Relaxed structures: P21/c Pd7Se2(001) on P42/mnm SnO2(100)

3 cells of Pd7Se2(001) on 6 of SnO2(100), with [100] along [01-1]; the film is strained by +4.0% and −1.9% in the plane and −1.1% along its normal. The learned potential PET-MAD placed the film on the substrate, for up to three pairs of terminations. DFT then relaxed up to 6 Å on each side of the interface, with the rest of the substrate held and the rest of the film rigid, and the same atoms of each slab alone.

The interface (96 O, 63 Pd, 18 Se and 48 Sn atoms), relaxed in r2SCAN+rVV10:
225
Lattice="3.2048 4.7519 0 -12.8193 9.5039 0 0 0 48" pbc="T T F"
O -0.001 1.725 7.4
O -6.41 6.477 7.4
O -3.206 6.477 7.4
O -0.001 6.477 7.4
O -9.615 11.229 7.4
O -6.41 11.229 7.4
Sn -1.603 2.321 8.434
Sn -8.013 7.073 8.434
Sn -4.808 7.073 8.434
Sn -1.603 7.073 8.434
Sn -11.218 11.825 8.434
Sn -8.013 11.825 8.434
O -3.205 3.425 9.293
O 0 3.425 9.293
O -9.614 8.177 9.293
O -6.41 8.177 9.293
O -3.205 8.177 9.293
O -9.614 12.929 9.293
O -4.809 5.725 9.951
O -1.604 5.725 9.951
O 1.601 5.725 9.951
O -11.218 10.477 9.951
O -8.013 10.477 9.951
O -4.809 10.477 9.951
Sn -0.001 0.005 10.836
Sn -6.411 4.757 10.836
Sn -3.206 4.757 10.836
Sn -0.001 4.757 10.836
Sn -9.616 9.509 10.836
Sn -6.411 9.509 10.836
O -4.809 3.822 11.743
O -1.604 3.822 11.743
O 1.601 3.822 11.743
O -11.218 8.574 11.743
O -8.013 8.574 11.743
O -4.809 8.574 11.743
O 0 1.451 12.295
O -6.41 6.203 12.295
O -3.205 6.203 12.295
O 0 6.203 12.295
O -9.614 10.955 12.295
O -6.41 10.955 12.295
Sn -1.602 2.376 13.208
Sn 1.602 2.376 13.208
Sn -8.012 7.128 13.208
Sn -4.807 7.128 13.208
Sn -1.602 7.128 13.208
Sn -8.012 11.88 13.208
O -3.205 3.299 14.131
O 0 3.3 14.131
O -9.614 8.052 14.131
O -6.41 8.052 14.131
O -3.205 8.052 14.131
O -9.614 12.803 14.131
O -4.807 5.676 14.66
O -1.602 5.676 14.66
O 1.602 5.676 14.66
O -11.217 10.427 14.66
O -8.012 10.427 14.66
O -4.807 10.427 14.66
Sn 0 0 15.584
Sn -6.41 4.752 15.584
Sn -3.205 4.752 15.584
Sn 0 4.752 15.584
Sn -9.614 9.504 15.584
Sn -6.41 9.504 15.584
O -4.807 3.828 16.507
O -1.602 3.828 16.507
O 1.602 3.828 16.507
O -11.217 8.58 16.507
O -8.012 8.58 16.507
O -4.807 8.58 16.507
O 0 1.452 17.036
O -6.41 6.204 17.036
O -3.205 6.204 17.036
O 0 6.204 17.036
O -9.614 10.956 17.036
O -6.41 10.956 17.036
Sn -1.602 2.376 17.96
Sn 1.602 2.376 17.96
Sn -8.012 7.128 17.96
Sn -4.807 7.128 17.96
Sn -1.602 7.128 17.96
Sn -8.012 11.88 17.96
O -3.205 3.299 18.883
O 0 3.3 18.883
O -9.614 8.052 18.883
O -6.41 8.052 18.883
O -3.205 8.052 18.883
O -9.614 12.803 18.883
O -4.807 5.676 19.412
O -1.602 5.676 19.412
O 1.602 5.676 19.412
O -11.217 10.427 19.412
O -8.012 10.427 19.412
O -4.807 10.427 19.412
Sn 0 0 20.335
Sn -6.41 4.752 20.335
Sn -3.205 4.752 20.335
Sn 0 4.752 20.335
Sn -9.614 9.504 20.335
Sn -6.41 9.504 20.335
O -4.81 3.816 21.24
O -1.601 3.816 21.247
O 1.606 3.812 21.236
O -8.013 8.588 21.248
O -11.211 8.586 21.255
O -4.809 8.582 21.254
O -0.007 1.418 21.812
O -6.398 6.199 21.816
O -3.215 6.193 21.807
O 0.001 6.18 21.807
O -9.604 10.947 21.794
O -6.396 10.957 21.808
Sn -1.605 2.372 22.712
Sn -4.793 7.146 22.733
Sn -1.621 7.13 22.712
Sn -8.001 7.157 22.698
Sn -11.213 11.866 22.683
Sn -7.997 11.901 22.702
O -3.22 3.328 23.551
O 0.026 3.32 23.584
O -6.407 8.119 23.582
O -3.205 8.133 23.617
O -9.617 12.826 23.582
O -9.598 8.103 23.65
O -1.6 5.699 24.187
O -11.23 10.486 24.222
O -8.011 10.522 24.19
O 1.605 5.746 24.263
O -4.776 5.774 24.274
O -4.784 10.578 24.254
Sn -6.379 9.552 25.01
Sn -3.205 4.663 25.058
Sn 0.012 4.67 25.107
Sn -9.598 14.199 25.056
Sn -6.418 4.758 25.192
Sn -9.603 9.498 25.159
O -1.623 3.59 25.86
O -4.816 3.782 25.97
O 1.672 3.818 26.048
O -4.872 8.589 26.017
O -11.244 8.585 26.085
O -7.926 8.819 26.129
Pd -6.165 6.923 26.888
Pd -10.206 11.242 27.052
Pd -1.556 5.274 27.175
Pd -6.912 10.386 27.564
Se 0.146 1.493 27.705
Pd -2.21 7.718 27.874
Se -8.302 7.091 28.126
Pd -8.219 12.68 28.153
Pd 2.095 4.27 28.255
Pd 0.611 6.518 28.41
Pd -3.98 9.725 28.533
Se -3.428 4.098 28.67
Pd -9.163 9.408 28.85
Pd -4.57 6.299 28.938
Pd -0.407 3.503 28.955
Pd -6.606 8.386 29.49
Pd -11.071 11.322 29.62
Pd -2.027 5.781 29.837
Se -8.695 11.538 30.241
Pd -6.194 11.354 30.29
Pd -0.584 0.63 30.543
Se -4.395 8.281 30.49
Pd -1.921 8.514 30.482
Se 0.218 5.245 30.621
Pd -2.38 3.131 30.936
Pd -6.68 6.119 31.023
Pd -10.841 8.997 31.074
Pd -8.158 9.429 31.584
Pd 0.36 3.066 31.681
Pd -3.932 6.22 31.708
Pd -9.792 12.502 32.275
Pd -1.193 6.295 32.425
Pd -5.498 9.399 32.36
Se -3.684 4.021 32.788
Se -7.957 7.189 32.788
Se -12.23 10.357 32.788
Pd 1.365 5.518 33.09
Pd -2.908 8.686 33.09
Pd -7.181 11.854 33.09
Pd -1.42 3.724 33.617
Pd -5.693 6.892 33.617
Pd -9.966 10.06 33.617
Pd 1.12 2.758 34.428
Pd -3.153 5.926 34.428
Pd -7.426 9.094 34.428
Pd -0.654 7.313 34.94
Pd -4.927 10.481 34.94
Pd -9.2 13.649 34.94
Se 0.12 4.919 35.22
Se -4.153 8.087 35.22
Se -8.427 11.255 35.22
Pd -0.991 1.638 35.738
Pd -5.264 4.806 35.738
Pd -9.537 7.974 35.738
Pd -2.044 4.134 36.447
Pd -6.317 7.302 36.447
Pd -10.59 10.47 36.447
Pd 1.601 3.877 36.885
Pd -2.672 7.045 36.885
Pd -6.945 10.213 36.885
Pd -0.128 6.134 37.32
Pd -4.401 9.302 37.32
Pd -8.674 12.47 37.32
Se 0.377 1.797 37.825
Se -3.897 4.965 37.825
Se -8.17 8.133 37.825
Pd -0.453 3.795 38.973
Pd -4.726 6.963 38.973
Pd -8.999 10.13 38.973
Pd 1.816 5.591 39.193
Pd -2.457 8.759 39.193
Pd -6.73 11.927 39.193
Pd -3.082 3.101 39.3
Pd -2.15 5.953 39.344
Pd -7.355 6.269 39.3
Pd -6.423 9.121 39.344
Pd -11.628 9.437 39.3
Pd -10.696 12.289 39.344
Se -0.131 5.721 40.592
Se -4.404 8.889 40.592
Se -8.677 12.057 40.592

The strained slab of P21/c Pd7Se2(001) alone (63 Pd and 18 Se atoms), relaxed in r2SCAN+rVV10:
81
Lattice="3.2048 4.7519 0 -12.8193 9.5039 0 0 0 26.88" pbc="T T F"
Se -8.36 7.416 6.73
Pd -1.389 5.229 6.773
Pd -9.84 11.215 6.848
Pd -6.202 8.443 6.887
Se 0.547 1.272 7.139
Se -3.725 4.529 7.122
Pd 1.529 4.803 7.647
Pd -7.151 10.993 7.624
Pd -2.714 7.928 7.673
Pd -4.454 10.31 8.115
Pd -0.087 7.143 8.212
Pd -8.659 13.386 8.214
Pd -0.61 3.062 8.37
Pd -4.958 6.253 8.353
Pd -9.041 9.056 8.391
Pd -2.446 5.209 9.207
Pd -10.979 11.545 9.2
Pd -6.554 8.382 9.457
Se 0.027 5.148 9.71
Se -4.149 8.37 9.675
Se -8.563 11.397 9.718
Pd -0.679 0.584 10.117
Pd -4.891 3.785 10.123
Pd -6.069 11.602 10.114
Pd -2.253 2.89 10.702
Pd -6.593 5.992 10.672
Pd -10.828 9.228 10.671
Pd 0.419 3.168 11.192
Pd -3.889 6.373 11.178
Pd -8.165 9.489 11.226
Pd -1.193 6.135 11.687
Pd -9.72 12.459 11.693
Pd -5.472 9.37 11.86
Se 0.582 0.9 12.315
Se -3.691 4.068 12.315
Se -7.965 7.236 12.315
Pd 1.357 5.565 12.617
Pd -2.916 8.733 12.617
Pd -7.189 11.901 12.617
Pd -1.428 3.771 13.143
Pd -5.701 6.939 13.143
Pd -9.974 10.107 13.143
Pd 1.112 2.805 13.955
Pd -3.161 5.973 13.955
Pd -7.434 9.141 13.955
Pd -0.662 7.36 14.467
Pd -4.935 10.528 14.467
Pd -9.208 13.696 14.467
Se 0.112 4.966 14.746
Se -4.161 8.134 14.746
Se -8.434 11.302 14.746
Pd -0.999 1.685 15.265
Pd -5.272 4.853 15.265
Pd -9.545 8.021 15.265
Pd -2.052 4.181 15.973
Pd -6.325 7.349 15.973
Pd -10.598 10.517 15.973
Pd 1.593 3.924 16.412
Pd -2.68 7.091 16.412
Pd -6.953 10.259 16.412
Pd -0.136 6.181 16.847
Pd -4.409 9.349 16.847
Pd -8.682 12.517 16.847
Se 0.369 1.844 17.352
Se -3.905 5.012 17.352
Se -8.178 8.18 17.352
Pd -0.461 3.841 18.499
Pd -4.734 7.009 18.499
Pd -9.007 10.177 18.499
Pd 1.808 5.638 18.72
Pd -2.465 8.806 18.72
Pd -6.738 11.974 18.72
Pd -3.09 3.148 18.827
Pd -7.363 6.316 18.827
Pd -11.636 9.484 18.827
Pd -2.158 6 18.871
Pd -6.431 9.168 18.871
Pd -10.704 12.335 18.871
Se -0.139 5.768 20.119
Se -4.412 8.935 20.119
Se -8.685 12.104 20.119

The interface (96 O, 63 Pd, 18 Se and 48 Sn atoms), relaxed in r2SCAN+rVV10:
225
Lattice="3.2048 4.7519 0 -12.8193 9.5039 0 0 0 48" pbc="T T F"
O -0.001 1.725 7.388
O -6.41 6.477 7.388
O -3.206 6.477 7.388
O -0.001 6.477 7.388
O -9.615 11.229 7.388
O -6.41 11.229 7.388
Sn -1.603 2.321 8.422
Sn -8.013 7.073 8.422
Sn -4.808 7.073 8.422
Sn -1.603 7.073 8.422
Sn -11.218 11.825 8.422
Sn -8.013 11.825 8.422
O -3.205 3.425 9.281
O 0 3.425 9.281
O -9.614 8.177 9.281
O -6.41 8.177 9.281
O -3.205 8.177 9.281
O -9.614 12.929 9.281
O -4.809 5.725 9.939
O -1.604 5.725 9.939
O 1.601 5.725 9.939
O -11.218 10.477 9.939
O -8.013 10.477 9.939
O -4.809 10.477 9.939
Sn -0.001 0.005 10.824
Sn -6.411 4.757 10.824
Sn -3.206 4.757 10.824
Sn -0.001 4.757 10.824
Sn -9.616 9.509 10.824
Sn -6.411 9.509 10.824
O -4.809 3.822 11.732
O -1.604 3.822 11.732
O 1.601 3.822 11.732
O -11.218 8.574 11.732
O -8.013 8.574 11.732
O -4.809 8.574 11.732
O 0 1.451 12.283
O -6.41 6.203 12.283
O -3.205 6.203 12.283
O 0 6.203 12.283
O -9.614 10.955 12.283
O -6.41 10.955 12.283
Sn -1.602 2.376 13.196
Sn 1.602 2.376 13.196
Sn -8.012 7.128 13.196
Sn -4.807 7.128 13.196
Sn -1.602 7.128 13.196
Sn -8.012 11.88 13.196
O -3.205 3.299 14.12
O 0 3.3 14.12
O -9.614 8.052 14.12
O -6.41 8.052 14.12
O -3.205 8.052 14.12
O -9.614 12.803 14.12
O -4.807 5.676 14.648
O -1.602 5.676 14.648
O 1.602 5.676 14.648
O -11.217 10.427 14.648
O -8.012 10.427 14.648
O -4.807 10.427 14.648
Sn 0 0 15.572
Sn -6.41 4.752 15.572
Sn -3.205 4.752 15.572
Sn 0 4.752 15.572
Sn -9.614 9.504 15.572
Sn -6.41 9.504 15.572
O -4.807 3.828 16.495
O -1.602 3.828 16.495
O 1.602 3.828 16.495
O -11.217 8.58 16.495
O -8.012 8.58 16.495
O -4.807 8.58 16.495
O 0 1.452 17.024
O -6.41 6.204 17.024
O -3.205 6.204 17.024
O 0 6.204 17.024
O -9.614 10.956 17.024
O -6.41 10.956 17.024
Sn -1.602 2.376 17.948
Sn 1.602 2.376 17.948
Sn -8.012 7.128 17.948
Sn -4.807 7.128 17.948
Sn -1.602 7.128 17.948
Sn -8.012 11.88 17.948
O -3.205 3.299 18.871
O 0 3.3 18.871
O -9.614 8.052 18.871
O -6.41 8.052 18.871
O -3.205 8.052 18.871
O -9.614 12.803 18.871
O -4.807 5.676 19.4
O -1.602 5.676 19.4
O 1.602 5.676 19.4
O -11.217 10.427 19.4
O -8.012 10.427 19.4
O -4.807 10.427 19.4
Sn 0 0 20.324
Sn -6.41 4.752 20.324
Sn -3.205 4.752 20.324
Sn 0 4.752 20.324
Sn -9.614 9.504 20.324
Sn -6.41 9.504 20.324
O -4.815 3.828 21.233
O -1.605 3.816 21.229
O 1.606 3.828 21.247
O -11.216 8.578 21.243
O -8.006 8.56 21.227
O -4.803 8.592 21.251
O 0.024 1.442 21.793
O -6.392 6.192 21.8
O -3.206 6.19 21.824
O -0.011 6.179 21.799
O -9.605 10.938 21.825
O -6.435 10.935 21.804
Sn -1.586 2.352 22.676
Sn -8.02 7.11 22.674
Sn -4.801 7.168 22.7
Sn -1.604 7.154 22.687
Sn -11.202 11.895 22.73
Sn -8.024 11.92 22.736
O -3.194 3.376 23.495
O -0.007 3.355 23.572
O -9.584 8.106 23.568
O -6.418 8.063 23.611
O -3.197 8.127 23.648
O -9.627 12.877 23.636
O -4.83 10.503 24.213
O -4.79 5.839 24.256
O 1.599 5.806 24.257
O -1.574 5.854 24.274
O -11.224 10.516 24.266
O -7.992 10.514 24.256
Sn -3.188 4.742 24.942
Sn 0.02 4.71 25.071
Sn -6.391 4.783 25.14
Sn -6.426 9.448 25.069
Sn -9.61 9.46 25.08
Sn -12.814 9.502 25.226
O -11.179 8.415 25.9
O -1.666 3.937 25.953
O -4.691 3.974 26.046
O 1.562 3.958 26.1
O -7.997 8.672 26.107
O -4.879 8.857 26.213
Pd -2.253 2.495 27.475
Se -9.984 10.819 27.468
Pd -6.996 5.558 27.579
Pd 0.298 1.411 27.734
Pd -10.986 8.676 28.033
Pd -8.411 7.846 28.091
Pd -4.268 4.206 28.166
Se -4.963 6.698 28.282
Se -0.343 3.823 28.484
Pd -10.417 12.924 28.574
Pd -1.53 6.107 28.651
Pd -6.036 9.006 28.729
Pd -8.159 10.936 29.042
Pd 1.001 5.595 29.526
Pd -3.494 8.336 29.502
Se -5.901 11.264 29.947
Pd -2.074 3.536 30.168
Pd -6.555 6.481 30.164
Pd -10.461 9.878 30.273
Se -0.032 0.208 30.409
Se -1.279 8.063 30.408
Pd -3.798 5.876 30.567
Pd 0.617 2.863 30.699
Pd -7.881 8.858 30.852
Pd -0.983 5.889 31.426
Pd -5.188 9.286 31.403
Pd -9.449 12.274 31.353
Pd -9.989 7.517 32.022
Pd -1.428 1.319 32.156
Pd -5.707 4.481 32.158
Se -4.967 7.049 32.481
Se -9.221 10.099 32.548
Se -0.7 3.769 32.617
Pd -3.12 3.706 32.825
Pd -7.393 6.874 32.825
Pd -11.666 10.042 32.825
Pd 1.573 3.497 33.352
Pd -2.7 6.665 33.352
Pd -6.973 9.832 33.352
Pd -0.16 5.698 34.163
Pd -4.433 8.866 34.163
Pd -8.706 12.034 34.163
Pd -0.866 2.333 34.675
Pd -5.139 5.501 34.675
Pd -9.412 8.669 34.675
Se 3.113 4.691 34.955
Se -1.16 7.859 34.955
Se -5.434 11.027 34.955
Pd -2.406 4.654 35.413
Pd -6.679 7.822 35.413
Pd -10.952 10.99 35.413
Pd 0.885 4.096 36.071
Pd -3.388 7.264 36.071
Pd -7.661 10.432 36.071
Pd 0.369 6.819 36.662
Pd -3.904 9.987 36.662
Pd -8.178 13.155 36.662
Pd -0.256 1.11 37.214
Pd -4.529 4.278 37.214
Pd -8.802 7.446 37.214
Se -0.995 3.654 37.623
Se -5.268 6.822 37.623
Se -9.541 9.99 37.623
Pd -1.913 5.883 37.814
Pd -6.186 9.052 37.814
Pd -10.459 12.219 37.814
Pd 0.833 5.03 38.896
Pd -3.44 8.198 38.896
Pd -7.713 11.366 38.896
Pd -2.799 3.171 39.272
Pd -7.072 6.339 39.272
Pd -11.345 9.507 39.272
Pd 0.01 2.432 39.589
Pd -4.263 5.6 39.589
Pd -8.536 8.768 39.589
Pd -1.527 5.743 40.337
Pd -5.801 8.911 40.337
Pd -10.074 12.079 40.337
Se 2.607 4.971 40.547
Se -1.666 8.139 40.547
Se -5.939 11.307 40.547

The strained slab of P21/c Pd7Se2(001) alone (63 Pd and 18 Se atoms), relaxed in r2SCAN+rVV10:
81
Lattice="3.2048 4.7519 0 -12.8193 9.5039 0 0 0 26.88" pbc="T T F"
Se -1.676 3.708 6.782
Se -5.95 6.876 6.782
Se -10.218 10.046 6.78
Pd -2.459 5.641 7.979
Pd -6.731 8.81 7.979
Pd -11.004 11.978 7.98
Pd -3.453 2.657 8.107
Pd -7.725 5.825 8.108
Pd -11.995 8.995 8.105
Pd -0.808 1.861 8.18
Pd -5.082 5.029 8.179
Pd -9.353 8.198 8.179
Pd 0.063 4.624 8.309
Pd -4.209 7.791 8.307
Pd -8.481 10.961 8.309
Se 2.105 4.652 9.552
Se -2.17 7.823 9.555
Se -6.442 10.993 9.556
Pd -1.903 3.667 10.004
Pd -6.175 6.838 10.004
Pd -10.448 10.005 10.004
Pd 0.712 2.646 10.468
Pd -3.56 5.814 10.467
Pd -7.833 8.982 10.467
Pd -0.791 6.224 10.834
Pd -5.065 9.393 10.834
Pd -9.337 12.561 10.835
Pd -1.375 1.277 11.578
Pd -5.648 4.447 11.581
Pd -9.921 7.616 11.582
Se -0.707 3.955 12.117
Se -4.98 7.122 12.117
Se -9.253 10.29 12.117
Pd -3.124 3.772 12.379
Pd -7.397 6.94 12.379
Pd -11.67 10.107 12.379
Pd 1.569 3.562 12.906
Pd -2.704 6.73 12.906
Pd -6.977 9.898 12.906
Pd -0.164 5.763 13.717
Pd -4.437 8.931 13.717
Pd -8.71 12.1 13.717
Pd -0.87 2.399 14.229
Pd -5.143 5.567 14.229
Pd -9.416 8.735 14.229
Se 3.108 4.757 14.509
Se -1.165 7.925 14.509
Se -5.438 11.093 14.509
Pd -2.41 4.72 14.967
Pd -6.683 7.888 14.967
Pd -10.957 11.055 14.967
Pd 0.881 4.162 15.625
Pd -3.392 7.33 15.625
Pd -7.665 10.498 15.625
Pd -2.841 2.133 16.216
Pd -7.114 5.301 16.216
Pd -11.387 8.469 16.216
Pd -0.26 1.176 16.768
Pd -4.533 4.344 16.768
Pd -8.806 7.512 16.768
Se -0.999 3.719 17.177
Se -5.272 6.887 17.177
Se -9.545 10.055 17.177
Pd -1.918 5.949 17.368
Pd -6.191 9.117 17.368
Pd -10.464 12.285 17.368
Pd 0.829 5.095 18.45
Pd -3.444 8.263 18.45
Pd -7.718 11.431 18.45
Pd -2.804 3.237 18.826
Pd -7.077 6.404 18.826
Pd -11.35 9.572 18.826
Pd 0.005 2.498 19.143
Pd -4.268 5.666 19.143
Pd -8.541 8.834 19.143
Pd -1.532 5.809 19.891
Pd -5.805 8.977 19.891
Pd -10.078 12.145 19.891
Se 2.603 5.037 20.101
Se -1.67 8.204 20.101
Se -5.944 11.373 20.101
